Relaxed structures from a DFT study of the reaction As2(g) → As2* (adsorption of a growth species) on clean InP(110)

They can include metastable forms and reference structures, such as a clean host or a free molecule. Learned potentials proposed many of the starting structures, and made any amorphous part.

A slab (As2H12In30P30), relaxed in r2SCAN+rVV10 with the first 24 atoms held:
74
Lattice="12.4857 0 0 0 11.7716 0 0 0 25" pbc="T T F"
H 0 1.01 6
H 4.162 1.01 6
H 8.324 1.01 6
H 0 6.896 6
H 4.162 6.896 6
H 8.324 6.896 6
H 2.081 3.589 6.261
H 6.243 3.589 6.261
H 10.405 3.589 6.261
H 2.081 9.475 6.261
H 6.243 9.475 6.261
H 10.405 9.475 6.261
In 0 0 7.429
In 4.162 0 7.429
In 8.324 0 7.429
P 2.081 4.414 7.429
P 6.243 4.414 7.429
P 10.405 4.414 7.429
In 0 5.886 7.429
In 4.162 5.886 7.429
In 8.324 5.886 7.429
P 2.081 10.3 7.429
P 6.243 10.3 7.429
P 10.405 10.3 7.429
P 4.167 1.398 9.524
P 8.319 1.387 9.536
P 12.482 1.398 9.527
In 2.082 2.867 9.479
In 6.247 2.873 9.483
In 10.395 2.868 9.483
P 4.166 7.269 9.545
P 8.325 7.274 9.537
P 12.484 7.268 9.533
In 2.08 8.736 9.46
In 6.246 8.75 9.482
In 10.407 8.746 9.477
P 2.088 10.213 11.55
P 2.077 4.301 11.588
P 6.249 4.305 11.6
P 10.39 4.297 11.599
In 4.163 5.778 11.602
In 8.323 5.797 11.596
In 12.47 5.767 11.58
P 6.255 10.186 11.606
P 10.397 10.19 11.593
In 4.184 11.675 11.559
In 8.329 11.693 11.6
In 12.472 11.673 11.563
P 4.163 1.425 13.619
P 12.478 1.408 13.64
P 12.463 7.236 13.64
In 2.053 8.656 13.581
P 8.359 1.416 13.686
P 4.157 7.241 13.711
P 8.317 7.27 13.694
In 6.229 8.729 13.746
In 10.411 8.727 13.723
In 2.063 2.911 13.764
In 6.264 2.886 13.765
In 10.437 2.955 13.812
In 8.307 11.283 15.321
In 12.292 11.331 15.302
In 4.287 11.35 15.281
In 4.137 5.352 15.418
In 8.366 5.383 15.387
In 0.067 5.709 15.687
P 2.057 10.174 15.684
P 2.067 4.09 15.983
P 6.266 4.145 15.992
P 10.482 4.222 16.014
P 6.245 10.008 15.998
P 10.35 9.973 15.998
As 2.351 8.814 17.617
As 1.119 6.97 17.805

A slab (As2H12In30P30), relaxed in r2SCAN+rVV10 with the first 24 atoms held:
74
Lattice="12.4857 0 0 0 11.7716 0 0 0 25" pbc="T T F"
H 0 1.01 6
H 4.162 1.01 6
H 8.324 1.01 6
H 0 6.896 6
H 4.162 6.896 6
H 8.324 6.896 6
H 2.081 3.589 6.261
H 6.243 3.589 6.261
H 10.405 3.589 6.261
H 2.081 9.475 6.261
H 6.243 9.475 6.261
H 10.405 9.475 6.261
In 0 0 7.429
In 4.162 0 7.429
In 8.324 0 7.429
P 2.081 4.414 7.429
P 6.243 4.414 7.429
P 10.405 4.414 7.429
In 0 5.886 7.429
In 4.162 5.886 7.429
In 8.324 5.886 7.429
P 2.081 10.3 7.429
P 6.243 10.3 7.429
P 10.405 10.3 7.429
P 0.005 1.387 9.536
P 4.157 1.398 9.524
P 8.328 1.398 9.527
In 2.077 2.873 9.483
In 6.241 2.867 9.479
In 10.415 2.867 9.482
P -0.001 7.274 9.537
P 4.158 7.269 9.545
P 8.325 7.268 9.533
In 6.244 8.737 9.46
In 10.402 8.746 9.477
In 2.078 8.75 9.482
P 2.075 4.305 11.6
P 6.247 4.301 11.589
P 10.42 4.297 11.598
In 0.002 5.798 11.596
In 4.161 5.779 11.601
In 8.34 5.767 11.58
P 2.069 10.186 11.606
P 6.236 10.213 11.551
P 10.412 10.191 11.593
In 4.14 11.675 11.56
In 8.337 11.673 11.563
In 12.48 11.692 11.6
P 4.162 1.424 13.621
P 8.331 1.41 13.639
P 8.347 7.235 13.639
In 6.272 8.654 13.581
P 12.45 1.416 13.686
P 4.167 7.241 13.711
P 0.006 7.27 13.694
In 2.095 8.729 13.746
In 10.398 8.727 13.723
In 2.059 2.884 13.763
In 6.26 2.912 13.767
In 10.373 2.956 13.812
In 0.017 11.283 15.322
In 4.038 11.349 15.283
In 8.519 11.334 15.3
In 4.184 5.349 15.414
In 12.442 5.382 15.387
In 8.255 5.711 15.69
P 6.271 10.174 15.683
P 2.056 4.143 15.99
P 6.256 4.094 15.984
P 10.326 4.222 16.014
P 2.079 10.007 15.998
P 10.459 9.974 15.998
As 6.017 8.838 17.639
As 7.249 6.994 17.818

A slab (As2H12In30P30), relaxed in r2SCAN+rVV10 with the first 24 atoms held:
74
Lattice="12.4857 0 0 0 11.7716 0 0 0 25" pbc="T T F"
H 0 1.01 6
H 4.162 1.01 6
H 8.324 1.01 6
H 0 6.896 6
H 4.162 6.896 6
H 8.324 6.896 6
H 2.081 3.589 6.261
H 6.243 3.589 6.261
H 10.405 3.589 6.261
H 2.081 9.475 6.261
H 6.243 9.475 6.261
H 10.405 9.475 6.261
In 0 0 7.429
In 4.162 0 7.429
In 8.324 0 7.429
P 2.081 4.414 7.429
P 6.243 4.414 7.429
P 10.405 4.414 7.429
In 0 5.886 7.429
In 4.162 5.886 7.429
In 8.324 5.886 7.429
P 2.081 10.3 7.429
P 6.243 10.3 7.429
P 10.405 10.3 7.429
P 0.003 1.397 9.527
P 4.163 1.39 9.531
P 8.319 1.398 9.528
In 2.087 2.869 9.48
In 6.237 2.873 9.484
In 10.403 2.868 9.485
P -0.001 7.277 9.528
P 4.167 7.271 9.541
P 8.32 7.262 9.543
In 2.086 8.746 9.478
In 6.247 8.749 9.48
In 10.394 8.735 9.457
P 10.397 10.233 11.538
P 2.087 4.309 11.59
P 6.245 4.286 11.609
P 10.401 4.292 11.603
In 0 5.772 11.564
In 4.174 5.785 11.598
In 8.315 5.776 11.607
P 2.092 10.19 11.596
P 6.234 10.192 11.6
In 0.022 11.682 11.569
In 4.162 11.696 11.592
In 8.298 11.692 11.577
P 12.479 1.425 13.637
P 12.48 7.279 13.621
In 10.355 8.682 13.561
P 4.158 1.436 13.663
P 8.333 1.379 13.686
P 8.315 7.183 13.711
P 4.175 7.256 13.695
In 2.092 8.722 13.725
In 6.279 8.703 13.714
In 2.07 2.924 13.773
In 6.268 2.913 13.81
In 10.383 2.924 13.801
In 4.17 11.285 15.269
In 8.192 11.276 15.348
In 0.219 11.355 15.294
In 4.175 5.367 15.392
In 12.407 5.481 15.402
In 8.351 5.585 15.816
P 10.48 10.19 15.772
P 6.247 4.133 16.029
P 10.416 4.11 16.022
P 2.033 4.208 15.987
P 2.141 9.981 15.989
P 6.197 9.97 15.986
As 10.523 8.08 16.818
As 8.341 7.84 17.316

A slab (As2H12In30P30), relaxed in r2SCAN+rVV10 with the first 24 atoms held:
74
Lattice="12.4857 0 0 0 11.7716 0 0 0 25" pbc="T T F"
H 0 1.01 6
H 4.162 1.01 6
H 8.324 1.01 6
H 0 6.896 6
H 4.162 6.896 6
H 8.324 6.896 6
H 2.081 3.589 6.261
H 6.243 3.589 6.261
H 10.405 3.589 6.261
H 2.081 9.475 6.261
H 6.243 9.475 6.261
H 10.405 9.475 6.261
In 0 0 7.429
In 4.162 0 7.429
In 8.324 0 7.429
P 2.081 4.414 7.429
P 6.243 4.414 7.429
P 10.405 4.414 7.429
In 0 5.886 7.429
In 4.162 5.886 7.429
In 8.324 5.886 7.429
P 2.081 10.3 7.429
P 6.243 10.3 7.429
P 10.405 10.3 7.429
P 0.004 1.398 9.526
P 4.163 1.389 9.531
P 8.318 1.399 9.528
In 2.088 2.869 9.48
In 6.237 2.873 9.485
In 10.403 2.868 9.485
P 0 7.276 9.529
P 4.167 7.27 9.542
P 8.32 7.262 9.543
In 2.086 8.747 9.479
In 6.247 8.749 9.48
In 10.395 8.734 9.455
P 10.399 10.235 11.533
P 2.088 4.306 11.592
P 6.245 4.287 11.61
P 10.402 4.291 11.604
In 0.002 5.77 11.565
In 4.173 5.784 11.598
In 8.317 5.774 11.606
P 2.091 10.191 11.597
P 6.235 10.193 11.599
In 0.021 11.684 11.568
In 4.162 11.697 11.593
In 8.299 11.692 11.576
P 12.475 1.423 13.64
P 12.48 7.277 13.622
In 10.358 8.681 13.552
P 4.159 1.434 13.667
P 8.333 1.381 13.686
P 8.318 7.189 13.705
P 4.173 7.256 13.695
In 2.09 8.721 13.724
In 6.278 8.703 13.712
In 2.069 2.92 13.776
In 6.267 2.915 13.812
In 10.382 2.927 13.806
In 4.165 11.283 15.275
In 8.184 11.278 15.345
In 0.213 11.35 15.294
In 4.173 5.368 15.392
In 12.404 5.481 15.406
In 8.346 5.605 15.813
P 10.47 10.182 15.754
P 6.249 4.141 16.028
P 10.407 4.119 16.024
P 2.03 4.208 15.987
P 2.136 9.977 15.989
P 6.195 9.965 15.986
As 10.558 8.111 16.852
As 8.348 7.836 17.341

A slab (As2H12In30P30), relaxed in r2SCAN+rVV10 with the first 24 atoms held:
74
Lattice="12.4857 0 0 0 11.7716 0 0 0 25" pbc="T T F"
H 0 1.01 6
H 4.162 1.01 6
H 8.324 1.01 6
H 0 6.896 6
H 4.162 6.896 6
H 8.324 6.896 6
H 2.081 3.589 6.261
H 6.243 3.589 6.261
H 10.405 3.589 6.261
H 2.081 9.475 6.261
H 6.243 9.475 6.261
H 10.405 9.475 6.261
In 0 0 7.429
In 4.162 0 7.429
In 8.324 0 7.429
P 2.081 4.414 7.429
P 6.243 4.414 7.429
P 10.405 4.414 7.429
In 0 5.886 7.429
In 4.162 5.886 7.429
In 8.324 5.886 7.429
P 2.081 10.3 7.429
P 6.243 10.3 7.429
P 10.405 10.3 7.429
P 0 1.409 9.52
P 4.165 1.392 9.533
P 8.323 1.392 9.534
In 2.086 2.868 9.478
In 6.246 2.871 9.482
In 10.399 2.871 9.479
P 4.164 7.281 9.526
P 12.481 7.267 9.534
In 2.07 8.742 9.47
In 6.257 8.746 9.479
In 10.396 8.739 9.473
P 8.321 7.253 9.555
P 2.083 4.299 11.601
P 6.244 4.292 11.615
P 10.405 4.304 11.594
In -0.001 5.786 11.588
In 4.165 5.78 11.559
In 8.331 5.785 11.641
P 2.053 10.199 11.567
P 6.248 10.191 11.591
P 10.425 10.206 11.566
In 4.15 11.644 11.557
In 8.335 11.666 11.574
In 12.482 11.71 11.571
P 4.16 7.35 13.589
P 4.106 1.319 13.665
P 8.352 1.36 13.677
P 12.447 1.406 13.671
In 6.211 2.708 13.665
In 2.061 2.848 13.745
P 0.004 7.269 13.673
P 8.372 7.307 13.68
In 2.053 8.779 13.716
In 6.294 8.761 13.748
In 10.427 8.785 13.713
In 10.375 2.933 13.776
In 4.004 5.483 15.222
In 4.154 11.211 15.341
In 8.34 11.241 15.344
In -0.001 11.282 15.325
In 12.471 5.381 15.35
P 6.285 4.444 15.534
In 8.483 5.832 15.75
P 2.079 4.134 15.985
P 10.402 4.163 15.994
P 2.058 9.999 15.973
P 6.252 10.007 15.994
P 10.426 10.008 15.975
As 6.219 4.327 17.882
As 7.65 6.024 18.281

A slab (As2H12In30P30), relaxed in r2SCAN+rVV10 with the first 24 atoms held:
74
Lattice="12.4857 0 0 0 11.7716 0 0 0 25" pbc="T T F"
H 0 1.01 6
H 4.162 1.01 6
H 8.324 1.01 6
H 0 6.896 6
H 4.162 6.896 6
H 8.324 6.896 6
H 2.081 3.589 6.261
H 6.243 3.589 6.261
H 10.405 3.589 6.261
H 2.081 9.475 6.261
H 6.243 9.475 6.261
H 10.405 9.475 6.261
In 0 0 7.429
In 4.162 0 7.429
In 8.324 0 7.429
P 2.081 4.414 7.429
P 6.243 4.414 7.429
P 10.405 4.414 7.429
In 0 5.886 7.429
In 4.162 5.886 7.429
In 8.324 5.886 7.429
P 2.081 10.3 7.429
P 6.243 10.3 7.429
P 10.405 10.3 7.429
P 4.162 1.409 9.52
P 8.324 1.392 9.533
P 12.482 1.393 9.533
In 2.076 2.868 9.479
In 6.248 2.871 9.479
In 10.402 2.871 9.482
P 4.166 7.267 9.534
P 12.484 7.281 9.526
In 2.091 8.743 9.471
In 6.251 8.739 9.473
In 10.391 8.746 9.479
P 8.326 7.253 9.555
P 2.078 4.299 11.602
P 6.242 4.304 11.593
P 10.404 4.292 11.615
In 4.162 5.786 11.588
In 8.317 5.784 11.64
In 12.483 5.78 11.559
P 2.109 10.199 11.567
P 6.223 10.206 11.567
P 10.399 10.191 11.591
In 0.012 11.644 11.557
In 4.166 11.71 11.571
In 8.312 11.666 11.573
P 0.001 7.351 13.589
P 0.056 1.319 13.665
P 4.2 1.407 13.671
P 8.296 1.36 13.677
In 10.436 2.707 13.665
In 2.101 2.848 13.746
P 4.158 7.268 13.673
P 8.275 7.306 13.679
In 2.109 8.779 13.716
In 6.221 8.784 13.712
In 10.352 8.761 13.749
In 6.273 2.934 13.776
In 0.157 5.484 15.222
In 0.007 11.212 15.341
In 8.307 11.241 15.343
In 4.163 11.283 15.325
In 4.177 5.38 15.351
P 10.364 4.441 15.534
In 8.167 5.831 15.75
P 2.082 4.134 15.985
P 6.246 4.163 15.994
P 2.104 9.999 15.972
P 6.221 10.007 15.974
P 10.394 10.008 15.994
As 10.437 4.328 17.879
As 9.007 6.026 18.279

A slab (As2H12In30P30), relaxed in r2SCAN+rVV10 with the first 24 atoms held:
74
Lattice="12.4857 0 0 0 11.7716 0 0 0 25" pbc="T T F"
H 0 1.01 6
H 4.162 1.01 6
H 8.324 1.01 6
H 0 6.896 6
H 4.162 6.896 6
H 8.324 6.896 6
H 2.081 3.589 6.261
H 6.243 3.589 6.261
H 10.405 3.589 6.261
H 2.081 9.475 6.261
H 6.243 9.475 6.261
H 10.405 9.475 6.261
In 0 0 7.429
In 4.162 0 7.429
In 8.324 0 7.429
P 2.081 4.414 7.429
P 6.243 4.414 7.429
P 10.405 4.414 7.429
In 0 5.886 7.429
In 4.162 5.886 7.429
In 8.324 5.886 7.429
P 2.081 10.3 7.429
P 6.243 10.3 7.429
P 10.405 10.3 7.429
In 6.243 2.846 9.439
P 0 1.395 9.532
P 4.156 1.384 9.538
P 8.33 1.384 9.538
In 2.079 2.872 9.488
In 10.406 2.872 9.488
P 0 7.261 9.541
P 4.158 7.277 9.533
P 8.327 7.277 9.534
In 2.072 8.743 9.473
In 6.243 8.748 9.483
In 10.413 8.743 9.473
P 6.243 4.371 11.497
P 2.076 4.305 11.611
P 10.41 4.306 11.612
In 0 5.8 11.614
In 4.124 5.817 11.606
In 8.361 5.817 11.606
P 2.049 10.166 11.594
P 6.243 10.183 11.603
P 10.436 10.166 11.594
In 4.129 11.623 11.558
In 8.357 11.623 11.559
In 0 11.697 11.593
In 6.242 2.647 13.32
P 4.111 1.353 13.639
P 8.374 1.353 13.639
P 0 1.421 13.673
P 0 7.27 13.713
P 4.164 7.271 13.691
P 8.322 7.271 13.691
In 2.082 2.916 13.793
In 10.404 2.916 13.794
In 2.088 8.753 13.767
In 6.243 8.752 13.767
In 10.398 8.753 13.767
In 0 11.296 15.327
In 0.001 5.384 15.4
In 4.173 11.278 15.358
In 8.312 11.279 15.358
In 4.089 5.519 15.549
In 8.398 5.52 15.549
P 6.244 3.973 15.573
P 6.243 10.029 16.001
P 2.077 10.051 15.982
P 10.409 10.051 15.982
P 2.065 4.109 16.06
P 10.422 4.11 16.06
As 6.244 5.667 17.283
As 6.244 3.258 17.694
